Relaxed crystal structures

Bi2TaO5 (Immm), relaxed in r2SCAN+rVV10:
{"group": "Immm", "cell": {"a": 4.043, "b": 6.674, "c": 9.785}, "sites": [["Bi", "4i", 0, 0, 0.312], ["Ta", "2b", 0, 0.5, 0.5], ["O", "2a", 0, 0, 0], ["O", "4h", 0, 0.1995, 0.5], ["O", "4j", 0.5, 0, 0.2022]]}

Bi2TaO5 (P21/c), relaxed in r2SCAN+rVV10:
{"group": "P2_1/c", "cell": {"a": 16.578, "b": 5.399, "c": 5.415, "beta": 84.85}, "sites": [["Bi", "4e", 0.077, 0.4777, 0.7233], ["Bi", "4e", 0.4031, 0.5171, 0.586], ["Ta", "4e", 0.2495, 0.0046, 0.6954], ["O", "4e", -0.0001, 0.2507, 0.0017], ["O", "4e", 0.1392, 0.0754, 0.7302], ["O", "4e", 0.2447, 0.7797, 0.9862], ["O", "4e", 0.2834, 0.268, -0.0716], ["O", "4e", 0.3848, 0.5877, 0.1957]]}

Bi2TaO5 (P2/c), relaxed in r2SCAN+rVV10:
{"group": "P2/c", "cell": {"a": 33.78, "b": 5.176, "c": 5.544, "beta": 92.82}, "sites": [["Bi", "2e", 0, 0.7803, 0.25], ["Bi", "4g", 0.172, 0.7149, 0.2899], ["Bi", "4g", 0.3373, 0.2537, 0.7857], ["Bi", "4g", 0.4166, 0.7419, 0.7554], ["Bi", "2f", 0.5, 0.1796, 0.75], ["Ta", "4g", 0.0856, 0.2492, 0.3675], ["Ta", "4g", 0.2589, 0.7536, 0.699], ["O", "4g", 0.0333, 0.0899, 0.4177], ["O", "4g", 0.0664, 0.4948, 0.1365], ["O", "4g", 0.1047, -0.0091, 0.1599], ["O", "4g", 0.1378, 0.4134, 0.4414], ["O", "4g", 0.2044, 0.605, 0.6501], ["O", "4g", 0.2434, 1.0435, 0.8859], ["O", "4g", 0.2743, 0.5359, 0.9615], ["O", "4g", 0.3146, 0.8544, 0.6596], ["O", "4g", 0.3865, 0.0335, 0.9535], ["O", "4g", 0.3808, 0.5277, 1.0212]]}

Bi2TaO5 (P-1), relaxed in r2SCAN+rVV10:
{"group": "P-1", "cell": {"a": 33.854, "b": 5.161, "c": 5.554, "alpha": 90.01, "beta": 92.03, "gamma": 89.91}, "sites": [["Bi", "2i", 0, 0.7801, 0.25], ["Bi", "2i", 0.1716, 0.7139, 0.2775], ["Bi", "2i", 0.1716, 0.282, 0.7779], ["Bi", "2i", 0.3384, 0.2428, 0.7612], ["Bi", "2i", 0.3378, 0.7505, 0.265], ["Bi", "2i", 0.4172, 0.7427, 0.7358], ["Bi", "2i", 0.4169, 0.252, 0.2367], ["Bi", "2i", 0.5003, 0.2522, 0.8255], ["Ta", "2i", 0.0855, 0.2486, 0.3625], ["Ta", "2i", 0.0855, 0.7498, 0.8625], ["Ta", "2i", 0.2582, 0.7498, 0.6799], ["Ta", "2i", 0.2584, 0.2448, 0.1795], ["O", "2i", 0.0333, 0.0894, 0.4154], ["O", "2i", 0.0333, 0.91, 0.9154], ["O", "2i", 0.0664, 0.4959, 0.1342], ["O", "2i", 0.0664, 0.5028, 0.6342], ["O", "2i", 0.1045, 0.9909, 0.1519], ["O", "2i", 0.1045, 0.007, 0.652], ["O", "2i", 0.1377, 0.4114, 0.432], ["O", "2i", 0.1377, 0.5858, 0.9318], ["O", "2i", 0.2042, 0.6003, 0.6334], ["O", "2i", 0.2042, 0.395, 0.1336], ["O", "2i", 0.2424, 0.0389, 0.8689], ["O", "2i", 0.2426, 0.9562, 0.3688], ["O", "2i", 0.2741, 0.5319, 0.9388], ["O", "2i", 0.2743, 0.4629, 0.4389], ["O", "2i", 0.3136, 0.8554, 0.6334], ["O", "2i", 0.3136, 0.1388, 0.1331], ["O", "2i", 0.3845, 0.0145, 0.9504], ["O", "2i", 0.3831, 0.9838, 0.4505], ["O", "2i", 0.3841, 0.5145, -0.0017], ["O", "2i", 0.3828, 0.4824, 0.4992]]}

Bi2TaO5 (P-1), relaxed in r2SCAN+rVV10:
{"group": "P-1", "cell": {"a": 32.509, "b": 5.43, "c": 5.471, "alpha": 90.85, "beta": 90.55, "gamma": 85.16}, "sites": [["Bi", "2i", 0.0384, 0.4576, 0.7502], ["Bi", "2i", 0.0392, 0.0078, 0.2429], ["Bi", "2i", 0.1884, 0.4196, 0.7373], ["Bi", "2i", 0.3332, 0.3113, 0.6891], ["Bi", "2i", 0.3343, 0.8597, 0.1974], ["Bi", "2i", 0.4135, 0.7833, 0.7415], ["Bi", "2i", 0.4142, 0.3032, 0.2413], ["Bi", "2i", 0.4998, 0.2529, 0.8276], ["Ta", "2i", 0.1259, 0.9451, 0.7611], ["Ta", "2i", 0.1261, 0.4391, 0.2524], ["Ta", "2i", 0.252, 0.8777, 0.7534], ["Ta", "2i", 0.2509, 0.377, 0.2545], ["O", "2i", -0.001, 0.2529, 0.0012], ["O", "2i", -0.0004, 0.251, 0.4998], ["O", "2i", 0.0694, 0.0274, 0.7977], ["O", "2i", 0.0699, 0.3981, 0.2435], ["O", "2i", 0.1289, 0.6511, -0.0306], ["O", "2i", 0.1202, 0.7316, 0.4763], ["O", "2i", 0.1424, 0.1606, 0.0365], ["O", "2i", 0.1353, 0.2354, 0.557], ["O", "2i", 0.1921, 0.8433, 0.7284], ["O", "2i", 0.192, 0.4641, 0.3252], ["O", "2i", 0.2565, 0.5863, -0.0218], ["O", "2i", 0.2655, 0.6628, 0.4815], ["O", "2i", 0.2422, 0.1001, 0.0552], ["O", "2i", 0.2468, 0.1892, 0.5782], ["O", "2i", 0.3119, 0.917, 0.8079], ["O", "2i", 0.3108, 0.2661, 0.2957], ["O", "2i", 0.3809, 0.0615, -0.0001], ["O", "2i", 0.3794, 0.0566, 0.4981], ["O", "2i", 0.3808, 0.5655, -0.0037], ["O", "2i", 0.3779, 0.552, 0.497]]}

Bi2TaO5 (P21/c), relaxed in r2SCAN+rVV10:
{"group": "P2_1/c", "cell": {"a": 21.218, "b": 5.735, "c": 7.71, "beta": 90.64}, "sites": [["Bi", "4e", 0.039, 0.2365, 0.1227], ["Bi", "4e", 0.1332, 0.7378, 0.8853], ["Bi", "4e", 0.2964, 0.7421, 0.4001], ["Bi", "4e", 0.4406, 0.7354, 0.9053], ["Ta", "4e", 0.2171, 0.2484, 0.6451], ["Ta", "4e", 0.3753, 0.2498, 0.6533], ["O", "4e", 0.0462, 0.5042, 0.8486], ["O", "4e", 0.0504, 0.5418, 0.4074], ["O", "4e", 0.1587, 0.0005, 0.672], ["O", "4e", 0.1608, 0.0022, 0.1131], ["O", "4e", 0.2252, 0.1913, 0.3951], ["O", "4e", 0.2982, 0.0232, 0.6775], ["O", "4e", 0.2987, 0.0264, 0.1182], ["O", "4e", 0.3733, 0.1783, 0.4006], ["O", "4e", 0.4313, 0.506, 0.1902], ["O", "4e", 0.435, 0.0063, 0.1125]]}
